Relaxed structures: HfAuAl

Films of HfAuAl with (11-20) faces were cut to different thicknesses. Each has the bulk's composition, and bare surfaces. The in-plane lattice was held at the bulk's, and all atoms relaxed.

HfAuAl (P-6m2), relaxed in r2SCAN (VASP):
{"group": "P-6m2", "cell": {"a": 4.424, "c": 3.165}, "sites": [["Al", "1f", "2/3", "1/3", 0.5], ["Au", "1d", "1/3", "2/3", 0.5], ["Hf", "1a", 0, 0, 0]]}

HfAuAl (P-6m2), relaxed in PBEsol (Quantum ESPRESSO):
{"group": "P-6m2", "cell": {"a": 4.413, "c": 3.134}, "sites": [["Al", "1f", "2/3", "1/3", 0.5], ["Au", "1d", "1/3", "2/3", 0.5], ["Hf", "1a", 0, 0, 0]]}

HfAuAl (P-6m2), relaxed in r2SCAN-L (VASP):
{"group": "P-6m2", "cell": {"a": 4.446, "c": 3.154}, "sites": [["Al", "1f", "2/3", "1/3", 0.5], ["Au", "1d", "1/3", "2/3", 0.5], ["Hf", "1a", 0, 0, 0]]}

HfAuAl (P-6m2), relaxed in MS1 (VASP):
{"group": "P-6m2", "cell": {"a": 4.412, "c": 3.147}, "sites": [["Al", "1f", "2/3", "1/3", 0.5], ["Au", "1d", "1/3", "2/3", 0.5], ["Hf", "1a", 0, 0, 0]]}

The (11-20) surface of HfAuAl (P-6m2), 4.4 Å film, relaxed in r2SCAN (VASP):
6
Lattice="3.1649 0 0 0 7.6619 0 0 0 15.2062" pbc="T T F"
Al 1.582 6.274 6.24
Au 1.582 1.408 6.475
Hf 0 3.811 6.841
Hf 0 7.642 8.365
Au 1.582 5.238 8.731
Al 1.582 2.443 8.966

The (11-20) surface of HfAuAl (P-6m2), 4.4 Å film, relaxed in PBEsol (Quantum ESPRESSO):
6
Lattice="3.1335 0 0 0 7.6441 0 0 0 15.2062" pbc="T T F"
Al 1.567 6.27 6.229
Au 1.567 1.399 6.49
Hf 0 3.798 6.844
Hf 0 7.62 8.362
Au 1.567 5.221 8.716
Al 1.567 2.448 8.977

The (11-20) surface of HfAuAl (P-6m2), 4.4 Å film, relaxed in MS1 (VASP):
6
Lattice="3.1477 0 0 0 7.6418 0 0 0 15.2062" pbc="T T F"
Al 1.574 6.274 6.215
Au 1.574 1.392 6.53
Hf 0 3.797 6.827
Hf 0 7.618 8.379
Au 1.574 5.213 8.676
Al 1.574 2.453 8.991

The (11-20) surface of HfAuAl (P-6m2), 6.6 Å film, relaxed in r2SCAN (VASP):
9
Lattice="3.1649 0 0 0 7.6619 0 0 0 17.4124" pbc="T T F"
Al 1.582 6.325 6.306
Au 1.582 1.289 6.547
Hf 0 3.827 6.634
Al 1.582 2.587 8.706
Au 1.582 5.195 8.706
Hf 0 7.645 8.706
Hf 0 3.827 10.779
Au 1.582 1.289 10.866
Al 1.582 6.325 11.106

The (11-20) surface of HfAuAl (P-6m2), 6.6 Å film, relaxed in PBEsol (Quantum ESPRESSO):
9
Lattice="3.1335 0 0 0 7.6441 0 0 0 17.4124" pbc="T T F"
Al 1.567 6.309 6.3
Au 1.567 1.276 6.551
Hf 0 3.797 6.629
Hf 0 0.013 8.706
Al 1.567 2.599 8.706
Au 1.567 5.201 8.706
Hf 0 3.797 10.784
Au 1.567 1.276 10.861
Al 1.567 6.309 11.112

The (11-20) surface of HfAuAl (P-6m2), 6.6 Å film, relaxed in MS1 (VASP):
9
Lattice="3.1477 0 0 0 7.6418 0 0 0 17.4124" pbc="T T F"
Al 1.574 6.306 6.294
Au 1.574 1.275 6.566
Hf 0 3.805 6.633
Al 1.574 2.601 8.706
Au 1.574 5.197 8.706
Hf 0 7.639 8.706
Au 1.574 1.275 10.846
Hf 0 3.805 10.779
Al 1.574 6.306 11.119

The (11-20) surface of HfAuAl (P-6m2), 8.8 Å film, relaxed in r2SCAN (VASP):
12
Lattice="3.1649 0 0 0 7.6619 0 0 0 19.6186" pbc="T T F"
Al 1.582 6.299 6.281
Au 1.582 1.319 6.497
Hf 0 3.791 6.619
Hf 0 0.011 8.567
Au 1.582 5.143 8.698
Al 1.582 2.592 8.77
Al 1.582 6.423 10.849
Au 1.582 1.312 10.92
Hf 0 3.842 11.052
Hf 0 7.621 13
Au 1.582 5.15 13.121
Al 1.582 2.469 13.337

The (11-20) surface of HfAuAl (P-6m2), 8.8 Å film, relaxed in PBEsol (Quantum ESPRESSO):
12
Lattice="3.1335 0 0 0 7.6441 0 0 0 19.6186" pbc="T T F"
Al 1.567 6.283 6.276
Au 1.567 1.3 6.506
Hf 0 3.767 6.623
Hf 0 0.024 8.569
Au 1.567 5.14 8.693
Al 1.567 2.595 8.777
Al 1.567 6.417 10.842
Au 1.567 1.318 10.926
Hf 0 3.846 11.05
Hf 0 7.589 12.996
Au 1.567 5.122 13.113
Al 1.567 2.461 13.343

The (11-20) surface of HfAuAl (P-6m2), 8.8 Å film, relaxed in MS1 (VASP):
12
Lattice="3.1477 0 0 0 7.6418 0 0 0 19.6186" pbc="T T F"
Al 1.574 6.283 6.263
Au 1.574 1.301 6.525
Hf 0 3.769 6.623
Hf 0 0.018 8.574
Au 1.574 5.138 8.687
Al 1.574 2.595 8.78
Al 1.574 6.415 10.839
Au 1.574 1.318 10.931
Hf 0 3.839 11.044
Hf 0 7.59 12.995
Au 1.574 5.122 13.093
Al 1.574 2.462 13.356

The (11-20) surface of HfAuAl (P-6m2), 11.0 Å film, relaxed in r2SCAN (VASP):
15
Lattice="3.1649 0 0 0 7.6619 0 0 0 21.8248" pbc="T T F"
Al 1.582 6.293 6.305
Au 1.582 1.321 6.502
Hf 0 3.824 6.644
Hf 0 7.655 8.556
Au 1.582 5.139 8.737
Al 1.582 2.556 8.753
Au 1.582 1.267 10.912
Hf 0 3.842 10.912
Al 1.582 6.443 10.912
Al 1.582 2.556 13.072
Au 1.582 5.139 13.088
Hf 0 7.655 13.268
Hf 0 3.824 15.18
Au 1.582 1.321 15.323
Al 1.582 6.293 15.52

The (11-20) surface of HfAuAl (P-6m2), 11.0 Å film, relaxed in PBEsol (Quantum ESPRESSO):
15
Lattice="3.1335 0 0 0 7.6441 0 0 0 21.8248" pbc="T T F"
Al 1.567 6.278 6.297
Au 1.567 1.303 6.516
Hf 0 3.795 6.648
Hf 0 0.003 8.566
Au 1.567 5.139 8.729
Al 1.567 2.56 8.762
Au 1.567 1.264 10.912
Hf 0 3.841 10.912
Al 1.567 6.424 10.912
Al 1.567 2.56 13.063
Au 1.567 5.139 13.096
Hf 0 0.003 13.259
Hf 0 3.795 15.176
Au 1.567 1.303 15.309
Al 1.567 6.278 15.528

The (11-20) surface of HfAuAl (P-6m2), 11.0 Å film, relaxed in MS1 (VASP):
15
Lattice="3.1477 0 0 0 7.6418 0 0 0 21.8248" pbc="T T F"
Al 1.574 6.275 6.287
Au 1.574 1.305 6.53
Hf 0 3.806 6.653
Hf 0 7.639 8.559
Au 1.574 5.136 8.735
Al 1.574 2.559 8.763
Au 1.574 1.261 10.912
Hf 0 3.832 10.912
Al 1.574 6.423 10.912
Al 1.574 2.559 13.062
Au 1.574 5.136 13.09
Hf 0 7.639 13.265
Hf 0 3.806 15.172
Au 1.574 1.305 15.294
Al 1.574 6.275 15.538
